Relaxed surfaces of Pt5Ni26AuBGe29Si2 (Pm)

Miller indices refer to the conventional cell with roughly a = 10.7 Å, b = 6.9 Å, c = 11.8 Å, beta = 89.7°. A slab's termination, or an adsorbate's site, needn't be the most stable one. Unless it was free, the lattice is the bulk crystal's, which may come from another functional.

A (011) slab with NH3 added as an adsorbate (2 Au, 2 B, 58 Ge, 3 H, 1 N, 52 Ni, 10 Pt and 4 Si atoms), relaxed in RPBE with the first 64 atoms held:
132
Lattice="10.9729 0 0 0.0514 13.859 0 0 0 25.5261" pbc="T T F"
Ge 1.727 5.494 5.916
Ge 0.968 9.083 5.866
Ge 6.266 9.064 5.921
Ge 1.756 12.521 5.921
Ge 0.898 2.114 5.996
Ge 6.319 2.083 6.034
Ge 7.066 5.49 5.986
Ge 7.078 12.556 6.011
Ni 2.623 0.705 6.866
Ni 10.918 4.126 6.926
Ni 2.606 7.619 6.942
Pt 8.038 7.631 6.945
Ni 5.378 11.108 6.859
Ni 11.012 11.14 6.853
Ni 8.028 0.727 7.039
Ni 5.363 4.153 6.969
Pt 10.924 6.935 7.011
Ni 0.021 0.039 7.07
Ni 2.624 10.429 7.055
Ni 7.997 10.465 7.114
Ni 8.006 3.429 7.161
Ni 2.548 3.478 7.171
Ni 5.443 0.038 7.256
Ni 5.427 6.917 7.268
Ge 9.216 12.504 7.604
Ge 9.901 9.152 7.781
Ge 4.312 2.077 7.87
Ge 9.841 2.06 7.854
Ge 9.128 5.414 7.902
Ge 3.632 5.527 7.906
Ge 4.314 8.975 7.857
Ge 3.699 12.476 7.873
Ge 1.606 0.366 8.936
Ge 6.305 10.639 8.93
Ge 1.123 10.665 8.902
Si 7.003 0.297 9
Ge 0.955 3.732 9.017
Ge 6.421 3.709 9.004
Si 7.004 7.058 9.032
Ge 1.552 7.175 9.03
Ni 8.084 2.239 9.747
Pt 8.038 9.088 9.741
Ni 2.678 2.321 9.792
Ni 5.356 5.73 9.802
Ni 10.827 5.73 9.802
Ni 2.704 9.185 9.79
Ni 5.439 12.739 9.755
Pt 10.925 12.668 9.798
Ni 5.416 1.655 10.107
Ni 5.374 8.543 10.14
Ni 2.705 12.092 10.141
Ni 10.896 1.724 10.152
Ni 2.613 5.114 10.17
Ni 8.037 5.129 10.161
Au 8.249 11.929 10.239
Pt 10.822 8.835 10.272
B 10.11 10.79 10.918
Ge 3.666 0.287 10.953
Ge 9.125 0.423 11.038
Ge 4.35 3.705 11.011
Ge 9.773 3.716 11.005
Ge 3.679 7.134 11.005
Ge 4.347 10.626 11.016
Ge 9.152 7.076 11.067
Ge 1.579 2.017 11.969
Ge 6.994 2.046 11.976
Ge 0.942 5.448 11.986
Ge 6.381 5.458 12.015
Ge 6.996 8.832 12.043
Ge 1.73 8.855 12.026
Ge 6.304 12.449 12.049
Ge 1.058 12.476 12.011
Ni 2.62 4.007 12.839
Ni 5.297 0.617 12.85
Ni 10.868 0.602 12.918
Ni 8.058 4.042 12.944
Ni 10.867 7.443 12.868
Pt 10.838 10.358 12.89
Ni 2.671 10.956 12.878
Ni 5.315 7.448 12.953
Pt 8.026 10.92 13.015
Ni 2.585 0.033 13.137
Ni 10.925 3.442 13.117
Ni 8.006 0.042 13.164
Ni 5.425 3.458 13.242
Ni 8.053 6.848 13.185
Ni 2.572 6.895 13.202
Ni 5.399 10.38 13.244
Ge 9.162 2.07 13.909
Ge 9.836 12.478 13.899
Ge 3.678 2.04 14.001
Ge 4.232 5.422 13.964
Ge 9.795 5.429 13.978
Ge 3.703 8.945 14.001
Ge 4.247 12.393 14.008
Ge 9.215 8.805 14.062
Ge 1.042 0.221 15.118
Ge 6.248 0.178 15.062
Si 7.051 3.737 15.114
Ge 0.911 7.111 15.145
Ge 6.456 7.128 15.13
Ge 1.555 3.649 15.153
Ge 1.588 10.558 15.158
Si 7.12 10.541 15.251
Ni 5.326 2.305 15.808
Ni 8.17 5.689 15.794
Ni 5.354 9.192 15.805
Ni 2.683 5.683 15.882
Ni 10.776 9.155 15.89
Ni 2.763 12.616 15.899
Ni 5.342 5.004 15.997
Ni 5.386 11.903 16.026
Pt 8.158 12.681 16.03
Ni 2.729 1.565 16.112
Pt 10.667 2.107 16.078
Ni 10.806 5.034 16.072
Ni 2.644 8.505 16.064
Ni 8.131 8.519 16.115
Pt 10.826 12.089 16.214
B 9.819 0.158 16.41
Au 7.942 1.645 16.381
Ge 4.373 7.106 16.774
Ge 4.404 0.125 17.048
Ge 3.629 3.626 16.961
Ge 9.86 7.08 16.997
Ge 3.66 10.535 16.967
Ge 9.019 3.884 17.213
Ge 9.068 10.47 17.187
N 5.038 7.171 18.93
H 6.062 7.184 18.945
H 4.695 8.018 19.389
H 4.714 6.353 19.452

A (011) slab (2 Au, 2 B, 58 Ge, 52 Ni, 10 Pt and 4 Si atoms), relaxed in RPBE with the first 64 atoms held:
128
Lattice="10.9729 0 0 0.0514 13.859 0 0 0 25.5261" pbc="T T F"
Ge 1.727 5.494 5.916
Ge 0.968 9.083 5.866
Ge 6.266 9.064 5.921
Ge 1.756 12.521 5.921
Ge 0.898 2.114 5.996
Ge 6.319 2.083 6.034
Ge 7.066 5.49 5.986
Ge 7.078 12.556 6.011
Ni 2.623 0.705 6.866
Ni 10.918 4.126 6.926
Ni 2.606 7.619 6.942
Pt 8.038 7.631 6.945
Ni 5.378 11.108 6.859
Ni 11.012 11.14 6.853
Ni 8.028 0.727 7.039
Ni 5.363 4.153 6.969
Pt 10.924 6.935 7.011
Ni 0.021 0.039 7.07
Ni 2.624 10.429 7.055
Ni 7.997 10.465 7.114
Ni 8.006 3.429 7.161
Ni 2.548 3.478 7.171
Ni 5.443 0.038 7.256
Ni 5.427 6.917 7.268
Ge 9.216 12.504 7.604
Ge 9.901 9.152 7.781
Ge 4.312 2.077 7.87
Ge 9.841 2.06 7.854
Ge 9.128 5.414 7.902
Ge 3.632 5.527 7.906
Ge 4.314 8.975 7.857
Ge 3.699 12.476 7.873
Ge 1.606 0.366 8.936
Ge 6.305 10.639 8.93
Ge 1.123 10.665 8.902
Si 7.003 0.297 9
Ge 0.955 3.732 9.017
Ge 6.421 3.709 9.004
Si 7.004 7.058 9.032
Ge 1.552 7.175 9.03
Ni 8.084 2.239 9.747
Pt 8.038 9.088 9.741
Ni 2.678 2.321 9.792
Ni 5.356 5.73 9.802
Ni 10.827 5.73 9.802
Ni 2.704 9.185 9.79
Ni 5.439 12.739 9.755
Pt 10.925 12.668 9.798
Ni 5.416 1.655 10.107
Ni 5.374 8.543 10.14
Ni 2.705 12.092 10.141
Ni 10.896 1.724 10.152
Ni 2.613 5.114 10.17
Ni 8.037 5.129 10.161
Au 8.249 11.929 10.239
Pt 10.822 8.835 10.272
B 10.11 10.79 10.918
Ge 3.666 0.287 10.953
Ge 9.125 0.423 11.038
Ge 4.35 3.705 11.011
Ge 9.773 3.716 11.005
Ge 3.679 7.134 11.005
Ge 4.347 10.626 11.016
Ge 9.152 7.076 11.067
Ge 1.592 2.029 11.98
Ge 6.993 2.044 11.979
Ge 0.943 5.441 11.986
Ge 6.394 5.444 12.009
Ge 7.006 8.842 12.036
Ge 1.735 8.854 12.031
Ge 6.3 12.449 12.048
Ge 1.068 12.471 12.013
Ni 5.293 0.616 12.85
Ni 10.875 0.603 12.918
Ni 2.629 4.022 12.881
Ni 5.326 7.441 12.872
Ni 10.868 7.443 12.865
Pt 10.838 10.358 12.89
Ni 2.673 10.943 12.896
Ni 8.055 4.037 12.96
Pt 8.024 10.927 13.02
Ni 2.589 0.032 13.142
Ni 10.919 3.435 13.114
Ni 8.003 0.037 13.162
Ni 5.42 3.459 13.244
Ni 2.572 6.885 13.184
Ni 8.04 6.857 13.194
Ni 5.394 10.378 13.239
Ge 9.159 2.062 13.912
Ge 9.841 12.48 13.895
Ge 3.682 2.038 14.009
Ge 9.797 5.437 13.958
Ge 4.264 5.458 13.977
Ge 9.208 8.806 14.047
Ge 3.741 8.902 14.012
Ge 4.251 12.389 14.01
Ge 1.046 0.217 15.118
Ge 6.249 0.173 15.061
Si 7.033 3.724 15.123
Ge 0.919 7.116 15.143
Ge 6.384 7.117 15.125
Ge 1.541 3.645 15.162
Ge 1.595 10.535 15.173
Si 7.103 10.539 15.25
Ni 8.153 5.688 15.744
Ni 5.317 2.294 15.827
Ni 2.696 5.699 15.822
Ni 5.358 9.186 15.827
Ni 10.764 9.149 15.874
Ni 2.761 12.603 15.898
Ni 5.345 5.01 16.01
Ni 5.383 11.908 16.035
Pt 8.157 12.673 16.032
Ni 2.724 1.567 16.119
Pt 10.661 2.098 16.076
Ni 10.792 5.032 16.054
Ni 2.692 8.449 16.058
Ni 8.104 8.505 16.079
Pt 10.827 12.081 16.204
B 9.815 0.148 16.409
Au 7.937 1.633 16.388
Ge 4.398 0.121 17.044
Ge 3.623 3.646 16.95
Ge 4.387 7.049 16.986
Ge 9.827 7.071 16.96
Ge 3.669 10.509 16.954
Ge 9 3.884 17.183
Ge 9.058 10.459 17.161
